Relaxed crystal structures

PtTl (P6/mmm), no spin, relaxed in r2SCAN:
{"group": "P6/mmm", "cell": {"a": 5.661, "c": 4.725}, "sites": [["Pt", "3f", 0.5, 0, 0], ["Tl", "1a", 0, 0, 0], ["Tl", "2d", "1/3", "2/3", 0.5]]}
